Relaxed structures from a DFT study of N on O's site in amorphous In2O3

They can include metastable forms and reference structures, such as a clean host or a free molecule. Learned potentials proposed many of the starting structures, and made any amorphous part.

A periodic cell (In72NO107, charge +1), relaxed in r2SCAN:
180
Lattice="13.4489 0 0 0 13.4489 0 0 0 13.4489" pbc="T T T"
O 9.196 3.865 0.248
In 2.274 7.577 0.21
In 2.234 12.559 0.247
In 5.104 10.315 0.313
In 13.325 10.442 0.409
O 9.692 0.536 0.486
O 4.016 6.511 0.524
O 6.864 1.54 0.708
In 10.681 8.317 0.844
O 12.153 1.715 0.877
O 3.391 0.675 1.086
O 7.093 7.473 1.084
In 8.561 12.095 1.115
O 7.064 10.612 1.166
O 3.522 11.308 1.17
In 11.692 13.098 1.202
In 7.998 5.492 1.257
O 1.447 9.17 1.31
In 10.197 2.431 1.373
O 0.985 6.371 1.407
O 0.451 12.37 1.407
In 2.15 2.274 1.519
In 12.663 5.053 1.627
O 3.509 3.892 1.751
O 4.69 9.037 1.929
O 12.26 9.449 1.948
O 10.401 11.603 1.92
O 11.598 6.775 2.05
O 0.678 3.66 2.211
In 5.1 7.041 2.215
In 7.491 9.099 2.532
O 6.163 5.124 2.631
O 9.561 8.7 2.692
In 2.905 9.983 2.714
In 7.267 1.43 2.816
O 11.345 3.697 2.758
In 0.002 7.902 2.812
O 7.792 12.937 2.845
O 8.829 2.699 2.932
In 2.006 5.189 2.946
O 8.884 5.626 3.222
O 1.398 1.32 3.309
In 12.846 2.301 3.282
O 12.012 0.342 3.362
In 11.029 10.257 3.424
In 4.739 3.846 3.504
In 0.604 12.81 3.529
O 3.536 6.452 3.578
O 5.506 1.971 3.721
In 10.401 6.989 3.848
O 0.248 5.973 3.881
O 6.489 7.662 3.857
O 2.147 11.552 4.028
O 1.422 8.785 4.07
In 9.86 3.844 4.379
In 7.072 5.77 4.446
O 7.367 10.135 4.41
O 12.765 11.277 4.356
O 2.904 3.793 4.543
O 11.868 8.419 4.476
O 3.89 9.683 4.601
In 7.665 12.233 4.811
O 9.887 11.291 4.886
O 5.526 12.523 4.907
O 13.398 3.102 5.202
In 2.864 7.697 5.196
In 1.87 2.04 5.306
In 5.723 9.117 5.327
In 11.528 12.735 5.282
O 11 5.438 5.382
O 7.696 0.844 5.473
O 5.527 4.548 5.501
In 0.847 10.214 5.521
In 3.697 11.784 5.478
In 5.492 1.002 5.572
O 10.478 2.216 5.613
O 0.177 0.217 5.667
O 9.498 7.732 5.714
O 8.252 4.593 5.753
In 13.285 5.304 5.772
In 8.806 9.713 6.012
O 3.301 0.617 6.11
O 4.717 7.403 6.139
In 3.559 4.76 6.448
O 1.935 6.053 6.384
In 11.512 8.291 6.561
In 12.138 2.399 6.841
O 2.029 8.763 6.89
O 12.746 9.925 6.868
O 2.068 11.394 6.852
O 7.909 11.461 6.875
In 9.145 1.244 6.989
In 9.361 5.939 7.011
O 7.109 8.781 7.017
O 4.792 10.629 6.983
O 10.723 13.061 7.14
O 2.39 3.064 7.173
In 6.721 3.923 7.189
O 12.912 6.878 7.316
O 5.544 2.038 7.361
In 1.124 13.146 7.472
O 12.909 4.225 7.629
O 10.188 9.949 7.776
In 5.759 7.264 7.885
O 7.466 5.976 8.071
O 0.052 1.483 8.188
In 1.363 7.295 8.222
In 3.254 9.896 8.173
In 6.503 10.561 8.199
In 3.652 1.713 8.287
O 7.997 2.732 8.322
N 4.606 5.387 8.333
O 10.47 7.317 8.284
O 10.157 4.63 8.448
In 9.403 11.875 8.436
O 10.762 1.884 8.468
O 8.324 0.151 8.619
In 11.874 5.675 8.79
In 12.308 10.338 8.799
In 0.956 3.377 8.862
O 5.57 4.373 8.951
O 13.25 12.175 9
O 2.458 0.108 9.052
O 5.39 8.94 9.125
In 6.759 1.212 9.293
In 9.292 8.658 9.376
In 11.939 0.482 9.462
O 1.329 5.584 9.483
O 2.91 8.116 9.57
In 9.581 3.075 9.714
O 0.24 8.93 9.661
O 8.203 10.446 9.695
O 5.966 11.992 9.659
O 2.861 3.096 9.778
O 4.86 1.123 9.975
O 2.825 10.995 9.951
In 3.43 5.269 10.092
In 7.139 5.631 10.19
O 11.033 9.517 10.332
O 10.49 12.527 10.293
In 4.152 12.633 10.422
O 13.404 3.527 10.707
O 8.097 7.478 10.665
In 1.127 12.598 10.663
O 11.832 6.106 10.848
O 5.254 6.227 10.995
In 4.806 8.248 10.979
In 1.896 9.372 11.034
O 13.177 0.598 11.123
O 7.874 1.639 11.141
O 8.64 4.447 11.065
In 12.472 8.058 11.151
In 7.018 11.28 11.325
O 10.718 2.183 11.375
In 0.561 5.274 11.632
In 2.8 2.27 11.652
O 2.743 0.039 11.817
In 9.546 0.461 11.78
In 10.516 10.822 11.947
O 2.696 4.757 11.996
O 0.946 7.36 11.968
O 6.243 9.437 12.101
O 1.173 11.062 12.205
In 12.752 2.291 12.322
In 10.357 5.094 12.28
O 3.461 8.957 12.4
O 8.644 12.058 12.356
O 5.367 12.285 12.424
O 4.669 2.606 12.548
In 7.462 2.995 12.667
In 7.889 8.1 12.669
O 12.064 9.038 12.84
O 11.928 11.875 12.962
O 1.315 2.29 13.063
O 12.29 4.542 13.054
O 9.362 9.474 13.069
O 6.567 4.744 13.246
In 4.442 4.607 13.335
In 5.124 0.711 13.432
O 9.471 6.647 13.373

A periodic cell (In72NO107, charge +1), relaxed in HSE06:
180
Lattice="13.4489 0 0 0 13.4489 0 0 0 13.4489" pbc="T T T"
In 5.1 0.704 0.011
O 9.194 3.849 0.232
In 2.267 7.567 0.205
In 2.229 12.534 0.238
In 5.152 10.338 0.362
In 13.325 10.422 0.412
O 9.672 0.541 0.472
O 3.99 6.479 0.539
O 6.829 1.539 0.735
O 12.123 1.701 0.83
In 10.714 8.298 0.85
O 3.351 0.666 1.078
O 7.102 7.469 1.083
In 8.574 12.099 1.137
In 7.997 5.496 1.25
O 7.106 10.591 1.196
O 3.531 11.302 1.159
In 11.703 13.097 1.188
O 1.46 9.165 1.295
In 10.203 2.43 1.368
O 0.975 6.366 1.42
O 0.45 12.366 1.408
In 2.128 2.268 1.535
In 12.664 5.039 1.594
O 3.5 3.867 1.771
O 4.665 9.027 1.915
O 12.268 9.441 1.963
O 10.409 11.641 1.95
O 11.618 6.756 2.071
O 0.666 3.664 2.236
In 5.082 7.042 2.209
In 7.523 9.071 2.546
O 6.14 5.127 2.632
O 9.583 8.683 2.685
In 2.898 9.989 2.705
In 7.286 1.423 2.827
O 11.355 3.685 2.75
In 0.005 7.888 2.821
O 8.851 2.68 2.933
O 7.764 12.926 2.85
In 2.003 5.193 2.953
O 8.884 5.629 3.209
O 1.388 1.334 3.336
In 12.845 2.319 3.339
O 12.024 0.364 3.357
In 11.029 10.251 3.419
In 4.741 3.835 3.509
In 0.599 12.821 3.531
O 3.508 6.481 3.563
O 5.541 1.984 3.737
O 6.484 7.65 3.839
O 0.296 6 3.93
In 10.414 6.988 3.855
O 2.141 11.564 4.016
O 1.418 8.81 4.051
O 12.752 11.291 4.347
In 9.864 3.856 4.369
In 7.071 5.765 4.42
O 7.357 10.122 4.399
O 11.873 8.419 4.487
O 2.92 3.805 4.553
O 3.892 9.706 4.595
In 7.637 12.208 4.815
O 9.879 11.25 4.878
O 5.51 12.51 4.951
O 13.407 3.109 5.239
In 2.837 7.709 5.185
In 1.886 2.061 5.316
In 5.707 9.094 5.296
In 11.508 12.73 5.261
O 11.003 5.448 5.367
O 7.694 0.813 5.463
O 5.535 4.566 5.494
In 0.804 10.217 5.499
In 3.68 11.774 5.478
In 5.497 0.996 5.569
O 10.471 2.267 5.633
O 0.136 0.211 5.68
O 8.252 4.625 5.738
O 9.516 7.747 5.719
In 13.296 5.321 5.793
In 8.789 9.71 6.019
O 3.315 0.646 6.091
O 4.678 7.408 6.128
O 1.955 6.06 6.401
In 3.572 4.769 6.451
In 11.515 8.306 6.567
O 1.958 8.78 6.845
O 2.007 11.432 6.82
In 12.115 2.44 6.872
O 7.063 8.768 6.942
O 12.724 9.945 6.882
O 7.866 11.423 6.888
In 9.138 1.227 6.965
In 9.36 5.958 7
O 4.722 10.614 7.049
O 10.624 13.052 7.063
O 2.403 3.072 7.179
In 6.735 3.933 7.163
O 5.548 2.06 7.334
O 12.925 6.899 7.335
In 1.046 13.169 7.489
O 12.927 4.253 7.651
O 10.177 9.964 7.798
In 5.744 7.238 7.851
O 7.482 5.992 8.067
In 3.096 9.995 8.129
O 0.015 1.516 8.214
In 1.408 7.288 8.207
In 6.468 10.49 8.208
In 3.654 1.684 8.255
O 8.012 2.753 8.302
N 4.628 5.366 8.32
O 10.46 7.335 8.278
O 10.742 1.858 8.449
O 10.185 4.633 8.402
In 9.363 11.886 8.425
O 8.273 0.153 8.596
In 11.862 5.712 8.777
In 12.304 10.354 8.812
In 0.98 3.379 8.855
O 5.601 4.388 8.912
O 2.425 0.124 9.017
O 13.202 12.206 9.021
O 5.622 8.789 9.208
In 6.776 1.287 9.274
In 9.321 8.683 9.407
O 1.426 5.588 9.476
O 2.934 8.251 9.473
In 11.915 0.543 9.557
In 9.602 3.096 9.68
O 0.247 8.966 9.691
O 8.217 10.454 9.708
O 5.887 11.835 9.706
O 2.876 3.05 9.781
O 4.887 1.067 9.899
O 2.749 11.062 9.945
In 3.502 5.18 10.089
In 7.19 5.683 10.173
O 10.457 12.549 10.299
O 11.058 9.535 10.359
In 4.153 12.633 10.434
O 0.007 3.529 10.715
O 8.192 7.473 10.716
In 1.134 12.602 10.651
O 11.856 6.12 10.825
O 8.693 4.476 11.028
O 5.291 6.204 10.978
In 4.83 8.225 10.984
In 1.915 9.399 11.019
O 13.212 0.6 11.155
O 7.86 1.67 11.155
In 12.502 8.06 11.157
O 10.755 2.097 11.27
In 7.008 11.249 11.336
In 0.614 5.278 11.584
In 2.778 2.268 11.67
O 2.749 0.042 11.81
In 9.504 0.463 11.779
In 10.488 10.851 11.933
O 2.736 4.724 11.981
O 0.971 7.321 11.953
O 6.245 9.427 12.152
O 1.178 11.073 12.22
In 12.762 2.304 12.321
In 10.35 5.123 12.277
O 3.444 8.901 12.35
O 8.622 12.05 12.367
O 5.38 12.298 12.455
O 4.647 2.579 12.558
In 7.449 2.973 12.707
In 7.916 8.122 12.693
O 12.126 8.959 12.879
O 12.259 4.535 13.037
O 11.912 11.828 12.984
O 1.311 2.32 13.083
O 9.415 9.461 13.067
O 6.558 4.708 13.28
In 4.435 4.579 13.361
O 9.481 6.639 13.402

A periodic cell (In72NO107, net moment 1 μB), relaxed in r2SCAN:
180
Lattice="13.4489 0 0 0 13.4489 0 0 0 13.4489" pbc="T T T"
O 9.064 3.92 0.231
In 4.958 10.345 0.237
In 2.36 7.688 0.281
O 6.714 1.747 0.434
In 13.282 10.464 0.375
In 2.138 12.848 0.396
O 9.631 0.592 0.518
O 3.976 6.443 0.533
In 10.633 8.347 0.862
O 12.096 1.669 1.036
O 7.041 7.518 1.096
O 3.309 11.305 1.058
In 8.462 11.994 1.072
In 7.927 5.509 1.205
O 6.904 10.556 1.199
O 3.581 0.664 1.278
In 10.164 2.552 1.325
O 1.332 9.176 1.318
In 11.564 13.083 1.281
O 1.01 6.377 1.375
O 0.367 12.335 1.445
In 2.275 2.242 1.642
O 3.514 3.92 1.734
In 12.667 5.06 1.676
O 4.338 8.93 1.697
O 12.208 9.487 1.934
O 10.288 11.576 1.944
O 11.589 6.797 2.025
O 0.706 3.625 2.148
In 5.064 7.057 2.185
In 7.203 1.461 2.497
O 6.163 5.151 2.529
In 7.481 9.092 2.565
O 9.531 8.692 2.722
In 2.807 10.017 2.693
O 7.68 12.958 2.73
O 11.317 3.713 2.798
In 13.428 7.919 2.774
O 8.776 2.681 2.893
In 1.995 5.194 2.918
In 12.817 2.272 3.202
O 8.863 5.641 3.178
O 1.364 1.253 3.318
O 11.971 0.299 3.42
In 4.77 3.847 3.442
In 11.002 10.239 3.436
O 5.551 1.977 3.617
O 3.549 6.409 3.61
In 0.535 12.77 3.56
O 0.184 5.919 3.809
In 10.386 6.97 3.842
O 6.397 7.687 3.854
O 2.125 11.552 4.048
O 1.403 8.766 4.06
O 2.879 3.703 4.446
In 9.801 3.81 4.37
In 7.067 5.787 4.374
O 11.857 8.412 4.446
O 7.339 10.131 4.437
O 12.732 11.259 4.409
O 3.911 9.619 4.53
In 7.635 12.254 4.736
O 9.84 11.288 4.849
O 5.509 12.553 4.852
O 13.357 3.059 5.139
In 2.908 7.704 5.182
In 1.814 1.978 5.294
O 5.516 4.588 5.31
O 10.959 5.425 5.348
In 11.45 12.726 5.277
O 7.701 0.817 5.442
In 5.712 9.112 5.406
In 5.559 1.052 5.495
In 0.849 10.189 5.538
In 3.692 11.831 5.466
O 10.449 2.226 5.622
O 0.144 0.252 5.741
O 8.227 4.651 5.731
In 13.214 5.237 5.712
O 9.497 7.754 5.722
In 8.814 9.749 6.038
O 3.354 0.617 6.074
In 3.495 4.7 6.285
O 1.919 6.038 6.307
O 4.725 7.403 6.337
In 11.514 8.289 6.537
In 12.148 2.293 6.822
O 2.04 8.774 6.834
O 2.059 11.411 6.849
O 12.749 9.912 6.884
O 4.798 10.641 6.895
O 7.908 11.497 6.852
In 9.084 1.27 6.971
In 9.416 5.909 7.012
O 2.338 3.006 7.109
In 6.633 4.043 7.142
O 7.152 8.8 7.099
O 10.622 13.088 7.08
O 12.897 6.842 7.175
O 5.53 2.131 7.295
In 1.039 13.104 7.543
O 12.877 4.138 7.576
O 10.195 10.028 7.793
N 4.727 4.728 8.017
O 7.479 5.934 8.085
In 1.34 7.282 8.125
In 5.85 7.322 8.05
In 3.284 9.879 8.146
In 3.647 1.594 8.166
O 8.06 2.87 8.175
In 6.501 10.637 8.164
O 0.062 1.503 8.279
O 10.509 7.344 8.282
O 10.786 1.823 8.475
O 10.252 4.673 8.477
In 9.364 11.985 8.466
O 8.182 0.219 8.589
In 1 3.412 8.8
In 11.998 5.708 8.811
In 12.259 10.328 8.809
O 2.471 0.043 9.042
O 5.26 9.106 9.073
O 13.186 12.178 9.052
In 6.8 1.556 9.343
O 0.831 5.592 9.321
In 9.312 8.707 9.345
O 2.839 8.098 9.477
O 0.14 8.807 9.589
In 12.011 0.602 9.689
O 2.853 2.929 9.724
In 9.663 3.053 9.677
O 8.211 10.485 9.694
O 5.918 11.909 9.672
O 4.9 1.075 9.868
O 2.775 10.959 9.929
In 4.39 4.429 10.098
O 5.484 6.466 10.091
In 7.45 5.599 10.201
O 10.514 12.555 10.312
O 6.347 3.719 10.433
O 11.014 9.526 10.363
In 4.148 12.613 10.361
O 8.223 7.508 10.7
In 1.151 12.424 10.67
O 11.846 6.066 10.929
In 4.726 8.224 10.876
O 8.183 1.733 11.034
In 1.828 9.281 10.955
O 0.121 0.737 11.11
O 8.973 4.473 11.068
O 0.603 3.458 11.174
In 12.44 8.02 11.178
O 11.03 1.964 11.288
In 6.989 11.26 11.313
In 1.139 5.455 11.382
In 2.293 2.004 11.538
O 3.2 5.161 11.633
In 9.611 0.442 11.842
O 2.789 13.338 11.845
O 0.99 7.431 11.998
In 10.493 10.817 11.957
O 0.925 10.851 12.039
O 6.19 9.402 12.059
O 3.454 8.959 12.316
In 7.435 3.18 12.372
In 10.433 5.191 12.368
O 8.605 12.066 12.358
O 5.378 12.279 12.42
In 12.801 2.292 12.542
O 4.144 2.586 12.479
In 7.854 8.162 12.683
O 11.982 9.047 12.835
O 11.849 11.958 12.974
O 6.492 4.899 13.089
In 4.996 0.785 13.229
O 9.287 9.568 13.164
O 12.033 4.249 13.285
In 4.407 4.547 13.318
O 1.276 1.632 13.374
O 9.428 6.716 13.402

A periodic cell (In72NO107, net moment 1 μB), relaxed in HSE06:
180
Lattice="13.4489 0 0 0 13.4489 0 0 0 13.4489" pbc="T T T"
O 9.047 3.893 0.215
In 2.299 7.621 0.259
In 5.08 10.282 0.306
In 2.215 12.521 0.271
In 13.287 10.427 0.407
O 9.662 0.57 0.492
O 6.726 1.692 0.497
O 3.929 6.416 0.558
In 10.68 8.312 0.857
O 12.114 1.671 0.965
O 3.376 0.608 1.121
O 7.063 7.491 1.084
In 8.524 12.007 1.101
In 7.929 5.49 1.2
O 7.019 10.527 1.204
O 3.497 11.259 1.164
In 11.622 13.092 1.225
In 10.175 2.534 1.298
O 1.407 9.171 1.319
O 0.981 6.368 1.423
O 0.427 12.328 1.415
In 2.166 2.213 1.591
In 12.661 5.036 1.647
O 3.485 3.848 1.753
O 4.501 8.929 1.8
O 10.354 11.602 1.947
O 12.244 9.447 1.959
O 11.598 6.766 2.053
O 0.669 3.634 2.232
In 5.059 7.008 2.193
In 7.238 1.446 2.546
O 6.141 5.125 2.535
In 7.491 9.046 2.581
O 9.55 8.682 2.697
In 2.873 9.955 2.725
O 7.697 12.94 2.745
O 11.311 3.692 2.773
In 13.435 7.884 2.825
O 8.812 2.659 2.887
In 1.982 5.169 2.954
In 12.792 2.265 3.237
O 8.851 5.633 3.174
O 1.341 1.253 3.311
O 11.999 0.288 3.399
In 4.748 3.808 3.445
In 11.019 10.228 3.424
In 0.57 12.752 3.531
O 5.555 1.954 3.61
O 3.53 6.399 3.611
In 10.375 6.974 3.84
O 0.219 5.933 3.873
O 6.416 7.657 3.863
O 2.143 11.522 4.041
O 1.415 8.755 4.079
In 9.799 3.829 4.351
In 7.049 5.756 4.364
O 11.851 8.404 4.449
O 7.342 10.112 4.44
O 12.751 11.257 4.404
O 2.874 3.681 4.472
O 3.918 9.595 4.571
In 7.603 12.232 4.74
O 9.864 11.25 4.845
O 5.491 12.544 4.863
O 13.327 3.039 5.166
In 2.922 7.688 5.201
In 11.463 12.71 5.25
In 1.784 1.954 5.295
O 5.504 4.566 5.298
O 10.945 5.438 5.336
O 7.682 0.795 5.428
In 5.724 9.095 5.406
In 5.543 1.042 5.489
In 0.851 10.183 5.541
In 3.679 11.825 5.479
O 10.415 2.274 5.634
O 0.184 0.221 5.717
O 8.216 4.675 5.734
In 13.2 5.239 5.731
O 9.508 7.775 5.727
In 8.82 9.758 6.05
O 3.354 0.62 6.061
In 3.479 4.659 6.292
O 1.954 6.04 6.329
O 4.746 7.407 6.346
In 11.521 8.284 6.53
In 12.095 2.332 6.841
O 2.054 8.78 6.841
O 7.896 11.492 6.849
In 9.06 1.269 6.946
O 12.761 9.884 6.905
O 4.778 10.657 6.923
O 2.04 11.415 6.851
In 9.403 5.931 7.008
O 10.591 13.1 7.024
O 2.302 2.981 7.113
In 6.62 4.05 7.131
O 7.147 8.823 7.097
O 12.903 6.858 7.184
O 5.51 2.145 7.259
In 1.002 13.099 7.544
O 12.87 4.154 7.575
O 10.197 10.07 7.824
N 4.721 4.727 8.002
In 3.633 1.591 8.138
O 7.465 5.948 8.089
In 1.38 7.288 8.108
In 5.861 7.351 8.053
O 8.035 2.875 8.171
In 3.265 9.911 8.161
In 6.488 10.65 8.168
O 13.447 1.489 8.263
O 10.494 7.374 8.272
O 10.257 4.694 8.45
In 9.346 12.004 8.449
O 10.738 1.822 8.463
O 8.162 0.228 8.566
In 0.97 3.385 8.796
In 11.998 5.724 8.8
In 12.251 10.339 8.815
O 2.424 0.073 9.027
O 5.272 9.111 9.079
O 13.166 12.185 9.071
In 6.791 1.567 9.33
O 0.842 5.652 9.277
In 9.324 8.733 9.369
O 2.826 8.169 9.487
In 9.646 3.088 9.649
In 11.957 0.618 9.687
O 2.879 2.955 9.7
O 0.165 8.944 9.703
O 8.199 10.5 9.697
O 5.877 11.88 9.7
O 4.893 1.059 9.795
O 2.756 11.008 9.945
In 4.404 4.473 10.084
O 5.465 6.491 10.103
In 7.44 5.62 10.195
O 10.466 12.583 10.318
O 6.34 3.762 10.429
O 11.018 9.537 10.389
In 4.131 12.647 10.378
O 8.215 7.521 10.704
In 1.127 12.511 10.669
O 0.458 3.504 10.919
O 11.798 6.104 10.888
In 4.732 8.261 10.873
O 8.955 4.483 11.045
In 1.856 9.352 11.001
O 8.092 1.719 11.061
O 13.41 0.688 11.179
In 12.458 8.012 11.175
O 10.943 2.014 11.253
In 1.13 5.42 11.312
In 6.973 11.273 11.322
In 2.455 2.136 11.551
O 3.155 5.002 11.658
In 9.557 0.471 11.828
O 2.744 13.429 11.822
In 10.466 10.854 11.936
O 1.013 7.376 11.973
O 6.212 9.405 12.082
O 1.147 11.021 12.224
In 10.408 5.188 12.337
O 3.452 8.913 12.332
In 12.778 2.371 12.436
In 7.369 3.159 12.391
O 8.594 12.059 12.371
O 5.35 12.289 12.432
O 4.323 2.563 12.482
In 7.895 8.162 12.695
O 12.09 8.965 12.875
O 11.877 11.865 12.985
O 6.465 4.859 13.141
O 9.37 9.522 13.123
O 1.287 2.26 13.201
O 12.027 4.294 13.239
In 5.003 0.751 13.322
In 4.386 4.514 13.364
O 9.445 6.696 13.405

A periodic cell (In72NO107, charge -1), relaxed in r2SCAN:
180
Lattice="13.4489 0 0 0 13.4489 0 0 0 13.4489" pbc="T T T"
O 9.11 3.882 0.222
In 2.38 7.681 0.284
In 5.002 10.281 0.257
In 2.177 12.62 0.256
O 4.02 6.436 0.428
In 13.269 10.46 0.384
O 9.657 0.554 0.515
O 6.789 1.646 0.526
In 10.663 8.323 0.857
O 12.115 1.686 0.978
O 7.067 7.485 1.084
O 3.446 11.304 1.139
In 8.486 11.989 1.092
O 3.432 0.608 1.188
In 7.967 5.469 1.22
O 6.933 10.534 1.212
In 11.598 13.088 1.242
In 10.16 2.504 1.339
O 1.35 9.195 1.301
O 1.031 6.38 1.383
O 0.395 12.364 1.411
In 2.214 2.221 1.608
In 12.686 5.048 1.648
O 3.512 3.88 1.736
O 4.301 8.858 1.669
O 12.218 9.472 1.94
O 11.61 6.779 2.03
O 10.319 11.585 1.952
In 5.085 7.011 2.137
O 0.695 3.628 2.205
O 6.173 5.125 2.539
In 7.231 1.434 2.603
In 7.516 9.06 2.561
O 9.56 8.672 2.72
In 2.822 10.011 2.699
O 11.312 3.715 2.772
In 13.444 7.908 2.77
O 7.699 12.923 2.761
O 8.789 2.687 2.915
In 2 5.175 2.935
In 12.798 2.276 3.222
O 8.872 5.637 3.194
O 1.354 1.264 3.327
O 11.965 0.304 3.39
In 11.007 10.235 3.439
In 4.764 3.834 3.455
O 3.542 6.428 3.539
In 0.534 12.778 3.532
O 5.512 1.943 3.62
O 0.204 5.937 3.819
O 6.412 7.679 3.808
In 10.413 6.959 3.852
O 1.411 8.779 4.048
O 2.103 11.558 4.045
In 9.803 3.836 4.383
In 7.057 5.789 4.39
O 11.88 8.412 4.448
O 7.357 10.122 4.417
O 12.727 11.263 4.388
O 2.891 3.738 4.482
O 3.927 9.694 4.504
In 7.634 12.232 4.766
O 9.844 11.268 4.867
O 5.512 12.552 4.885
O 13.358 3.06 5.143
In 2.902 7.7 5.14
In 1.83 2.014 5.283
O 5.526 4.569 5.311
In 11.449 12.727 5.279
O 7.705 0.822 5.406
O 10.982 5.424 5.351
In 5.718 9.122 5.371
In 5.558 1.053 5.519
In 0.836 10.196 5.53
In 3.688 11.811 5.462
O 10.446 2.232 5.61
O 0.078 0.24 5.732
In 13.244 5.249 5.716
O 9.528 7.747 5.729
O 8.22 4.683 5.763
In 8.796 9.719 6.047
O 3.337 0.621 6.064
O 4.715 7.452 6.167
O 1.93 6.037 6.29
In 3.537 4.709 6.37
In 11.527 8.293 6.539
In 12.137 2.312 6.82
O 2.036 8.777 6.814
O 2.04 11.417 6.841
O 12.735 9.936 6.887
O 4.769 10.629 6.926
O 7.859 11.458 6.865
In 9.062 1.289 6.966
O 7.129 8.737 7.045
O 2.338 3.012 7.11
In 9.404 5.924 7.05
O 10.571 13.08 7.071
In 6.578 4.101 7.219
O 12.927 6.867 7.176
O 5.522 2.159 7.286
In 1.001 13.105 7.521
O 12.905 4.146 7.56
O 10.172 10.032 7.805
N 4.787 5.107 8.024
In 5.673 7.119 7.969
In 3.646 1.571 8.146
In 1.396 7.265 8.105
O 8.063 2.899 8.163
O 7.527 5.982 8.168
In 3.248 9.892 8.154
In 6.479 10.502 8.176
O 0.025 1.491 8.277
O 10.542 7.354 8.292
O 10.747 1.829 8.449
O 10.3 4.673 8.466
In 9.294 11.988 8.452
O 8.122 0.234 8.571
In 1.001 3.389 8.806
In 12.039 5.71 8.795
In 12.218 10.356 8.811
O 2.415 0.059 9.023
O 5.28 8.912 9.023
O 13.156 12.193 9.047
In 6.779 1.626 9.343
O 0.855 5.632 9.314
In 9.3 8.69 9.342
O 2.814 8.148 9.492
In 11.938 0.587 9.654
O 2.932 2.952 9.66
In 9.658 3.087 9.669
O 0.151 8.942 9.665
O 8.189 10.471 9.698
O 5.792 11.71 9.703
O 4.905 0.999 9.796
O 2.73 10.993 9.928
In 4.38 4.552 10.022
In 7.414 5.619 10.264
O 10.447 12.549 10.306
O 6.321 3.697 10.386
O 10.991 9.517 10.373
In 4.118 12.622 10.392
O 5.469 6.382 10.561
O 8.278 7.503 10.733
In 1.13 12.543 10.654
O 0.481 3.434 10.934
O 11.894 6.06 10.917
In 4.746 8.248 10.9
In 1.83 9.354 10.996
O 8.107 1.693 11.068
O 8.954 4.474 11.075
O 13.313 0.618 11.209
In 12.45 8.023 11.158
O 10.932 2.033 11.266
In 6.972 11.261 11.318
In 0.992 5.407 11.4
In 2.531 2.282 11.588
O 3.012 4.752 11.699
O 2.753 0.025 11.813
In 9.584 0.453 11.838
In 10.453 10.817 11.943
O 1.021 7.416 11.988
O 6.217 9.397 12.078
O 1.124 11.043 12.208
O 3.456 9.004 12.324
In 12.796 2.321 12.442
In 7.383 3.122 12.397
In 10.446 5.159 12.353
O 8.585 12.058 12.37
O 5.349 12.262 12.435
O 4.431 2.534 12.514
In 7.878 8.138 12.689
O 12.029 9.021 12.836
O 11.839 11.894 12.974
O 1.309 2.081 13.222
O 12.167 4.341 13.185
O 6.53 4.834 13.156
O 9.31 9.546 13.18
In 4.434 4.513 13.323
In 5.045 0.714 13.357
O 9.463 6.685 13.413
